Relaxed surfaces of Zn2InSbO6 (R3)

Miller indices refer to the conventional cell with roughly a = 5.4 Å, c = 14.3 Å. A slab's termination, or an adsorbate's site, needn't be the most stable one. Unless it was free, the lattice is the bulk crystal's, which may come from another functional.

A (0001) slab (3 In, 18 O, 3 Sb and 6 Zn atoms), relaxed in r2SCAN with the first 10 atoms held:
30
Lattice="5.2809 0 0 -2.6404 4.5734 0 0 0 27.6243" pbc="T T F"
In 0 3.049 11.862
O 1.543 0.01 12.825
O 4.5 1.331 12.825
O 1.878 3.232 12.825
Zn 2.64 1.524 13.487
Sb 0 0 14.113
O 3.563 0.124 15.093
O 0.967 1.426 15.093
O 3.392 3.023 15.093
Zn 0 3.049 15.763
In 0 0 7.772
O 1.982 0.117 8.049
O 4.189 1.658 8.049
O 1.751 2.799 8.049
Zn 0 3.049 8.929
Sb 2.64 1.524 9.333
O 0.906 1.606 10.319
O -1.703 2.986 10.319
O 0.797 4.555 10.319
Zn 0 0 11.23
In 2.64 1.524 16.639
O -0.721 1.662 17.478
O 1.561 3.117 17.478
O -0.84 4.367 17.478
Zn 0 0 18.614
Sb 0 3.049 18.761
O 0.771 1.548 19.747
O -1.685 3.132 19.747
O 0.914 4.467 19.747
Zn 2.64 1.524 19.964

A (10-14) slab (8 In, 48 O, 8 Sb and 16 Zn atoms), relaxed in r2SCAN with the first 34 atoms held:
80
Lattice="7.6939 0 0 0 10.5617 0 0 0 25.4954" pbc="T T F"
O 2.531 4.359 10.753
O 2.531 9.64 10.753
Zn 0.442 0 11.172
Zn 4.246 0 11.227
Zn 0.442 5.281 11.172
Zn 4.246 5.281 11.227
In 5.937 2.64 11.53
In 5.937 7.921 11.53
Sb 2.032 2.64 11.605
Sb 2.032 7.921 11.605
O 3.858 1.889 11.774
O 0.191 3.421 11.814
O 3.858 7.17 11.774
O 0.191 8.702 11.814
O 1.239 1.097 12.62
O 1.239 6.378 12.62
O 5.124 4.314 12.748
O 5.124 9.595 12.748
O 2.31 3.403 13.444
O 2.31 8.684 13.444
O 6.156 1.718 13.542
O 6.156 6.999 13.542
Zn 0.177 2.64 14.016
Zn 4.066 2.64 13.961
Zn 0.177 7.921 14.016
Zn 4.066 7.921 13.961
In 1.867 0 14.319
In 1.867 5.281 14.319
Sb 5.657 0 14.394
Sb 5.657 5.281 14.394
O 3.816 0.78 14.603
O 7.483 4.529 14.563
O 3.816 6.061 14.603
O 7.483 9.81 14.563
O 5.567 4.255 7.264
O 6.872 1.636 7.848
O 2.506 3.3 7.826
O 2.457 8.75 7.85
O 6.764 6.997 7.954
Zn 4.447 2.915 8.063
Zn 0.682 2.726 8.335
Zn 0.636 7.942 8.445
O 4.308 0.898 8.496
Zn 4.025 7.989 8.593
Sb 6.115 5.339 8.722
In 2.331 0.008 8.782
Sb 6.147 0.203 8.848
In 2.348 5.12 8.779
O 4.18 6.14 8.901
O 0.271 4.56 8.999
O 0.181 9.831 8.952
O 5.216 9.153 9.646
O 5.253 3.807 9.883
O 1.571 6.942 9.943
O 1.49 1.602 9.957
O 6.351 6.084 10.635
O 6.3 0.752 10.701
O 4.955 8.966 15.307
O 4.861 3.718 15.381
O 1.172 1.754 15.452
O 1.036 6.941 15.457
O 6.145 0.761 16.211
O 5.761 5.989 16.348
O 2.158 4.437 16.409
O 1.942 9.599 16.515
Zn 3.777 5.606 16.651
In 5.482 2.519 16.944
Zn 0.086 10.529 16.919
Sb 1.605 2.696 17.074
Zn 7.445 5.339 17.071
Sb 1.401 7.807 17.151
In 5.176 8.533 17.316
O 7.422 3.396 17.409
O 3.333 7.326 17.389
O 7.32 8.71 17.475
O 3.497 2.267 17.595
Zn 3.001 0.246 18.022
O 1.22 1.126 18.146
O 0.849 6.35 18.227
O 4.51 9.963 18.549

A (01-15) slab (5 In, 30 O, 5 Sb and 10 Zn atoms), relaxed in r2SCAN with the first 20 atoms held:
50
Lattice="5.2809 0 0 2.6404 8.9505 0 0 0 26.4931" pbc="T T F"
O 4.518 8.483 10.968
Zn 2.64 4.811 11.168
Sb 2.64 1.35 11.362
O 3.607 3.078 11.449
O 7.141 6.864 11.965
O 0.922 1.969 12.131
Zn 5.281 7.376 12.427
In 5.281 3.927 12.641
O 4.184 5.739 12.657
O 3.392 0.543 13.009
O 1.878 4.588 13.366
Zn 5.281 0.916 13.566
Sb 2.64 6.406 13.759
O 3.607 8.134 13.846
O 4.5 2.97 14.362
O 6.203 7.025 14.529
Zn 2.64 3.481 14.824
In 2.64 0.033 15.038
O 1.543 1.845 15.054
O 3.392 5.599 15.406
O 4.397 5.763 7.059
O 1.627 4.875 7.582
Zn 2.765 6.565 7.554
O 3.245 8.283 8.288
O 4.666 3.318 8.458
In 2.667 3.513 8.599
Sb 5.284 5.27 8.657
Zn 5.011 8.588 8.882
O 6.153 7.029 9.024
O 1.925 1.78 9.478
O 3.562 5.633 9.676
Zn 5.31 2.269 9.971
In 2.558 7.787 10.202
O 4.181 0.705 10.282
O 6.163 4.364 10.344
O 4.436 0.764 15.852
Zn 5.261 5.927 15.94
Sb 5.297 2.481 16.186
O 6.326 4.231 16.242
O 4.621 7.964 16.717
O 3.584 3.167 17.025
In 2.718 5.149 17.411
O 0.813 1.785 17.843
Zn 2.711 1.672 17.869
O 4.644 5.649 18.017
O 7.068 6.822 18.151
Zn 0.109 0 18.484
Sb 5.273 7.465 18.462
O 3.545 0.277 18.776
O 3.919 8 19.644

A (11-20) slab (4 In, 24 O, 4 Sb and 8 Zn atoms), relaxed in r2SCAN with the first 16 atoms held:
40
Lattice="5.5954 0 0 0.6113 7.6696 0 0 0 24.3252" pbc="T T F"
O 3.475 2.04 10.145
O 5.543 7.469 10.127
Sb 5.286 1.617 10.908
Zn 3.099 3.832 10.908
In 5.671 5.503 10.908
Zn 3.346 7.629 10.908
O 5.263 3.451 11.659
O 3.683 5.882 11.83
O 1.289 0.955 11.874
O 4.212 0.907 12.451
O 2.44 3.634 12.768
O 0.983 5.875 12.785
In 2.568 1.669 13.548
Zn 5.839 3.794 13.548
Sb 2.794 5.452 13.548
Zn 6.203 7.667 13.548
O 4.374 1.702 7.315
O 1.061 6.338 7.315
O 1.798 3.702 7.503
Zn 5.41 3.318 7.918
Zn 5.196 0.156 8.124
In 2.557 1.812 8.266
Sb 2.46 5.466 8.266
O 4.232 4.703 8.748
O 3.056 7.301 8.89
O 0.647 2.011 9.252
O 1.767 4.89 9.969
O 2.754 7.284 14.297
O 0.583 2.054 14.366
O 4.397 4.771 14.431
O 1.717 4.763 15.161
O 5.557 7.509 15.425
O 3.444 2.043 15.567
Sb 5.356 1.692 16.091
In 5.573 5.515 16.13
Zn 3.253 3.967 16.245
Zn 2.955 7.407 16.325
O 5.233 3.462 16.872
O 3.716 5.802 16.993
O 1.137 0.952 17.164

A (2-1-16) slab (6 In, 36 O, 6 Sb and 12 Zn atoms), relaxed in r2SCAN with the first 20 atoms held:
60
Lattice="7.6939 0 0 -3.6246 8.3979 0 0 0 23.8624" pbc="T T F"
O 2.531 6.102 10.677
O 5.124 0.416 10.791
O 3.858 3.433 10.82
In -1.757 4.223 10.84
Sb 2.032 4.198 10.91
O -1.315 7.723 11.145
O 1.239 2.405 11.355
O 0.191 4.865 11.367
Zn 0.442 6.832 11.379
Zn 4.246 6.814 11.431
O 6.156 2.685 12.431
O 5.124 5.397 12.544
O 7.483 0.016 12.574
In 1.867 0.806 12.594
Sb 5.657 0.781 12.664
O 2.31 4.307 12.898
O 3.816 1.448 13.121
Zn 4.066 3.415 13.133
O 1.239 7.386 13.109
Zn 0.177 3.397 13.185
O -0.944 4.499 7.116
O 0.373 1.998 7.288
O 4.265 3.474 7.325
O -2.203 7.119 7.342
In 2.352 2.644 7.539
Sb 6.226 2.714 7.522
Zn 4.401 5.524 7.6
O 2.479 5.998 7.568
O 5.366 0.996 7.738
Zn 0.653 5.322 7.88
O 2.585 1.091 8.934
In 2.331 7.618 8.874
O 1.458 3.793 9.08
O 0.231 6.879 9.064
Sb -1.643 7.536 9.1
O 6.331 2.722 9.47
O -3.474 8.278 9.638
Zn 0.424 1.795 9.668
O -2.456 5.78 9.66
Zn 4.241 1.752 9.78
O 1.182 2.088 14.323
O -1.628 7.61 14.308
O -0.274 4.894 14.367
Sb -2.076 5.707 14.413
In 1.71 5.902 14.363
O 6.148 0.836 14.676
O 4.784 3.89 14.863
O 3.712 6.338 14.952
Zn -3.509 8.303 14.979
In 5.576 2.301 15.914
Zn -0.465 8.067 15.97
Sb 1.647 2.292 16.174
O 0.797 6.655 16.19
O 3.581 1.642 16.371
O 2.158 4.141 16.505
Zn 3.866 4.982 16.457
O -1.975 5.621 16.476
O 1.235 0.475 16.612
Zn -0.072 4.975 16.574
O -0.231 2.981 16.717
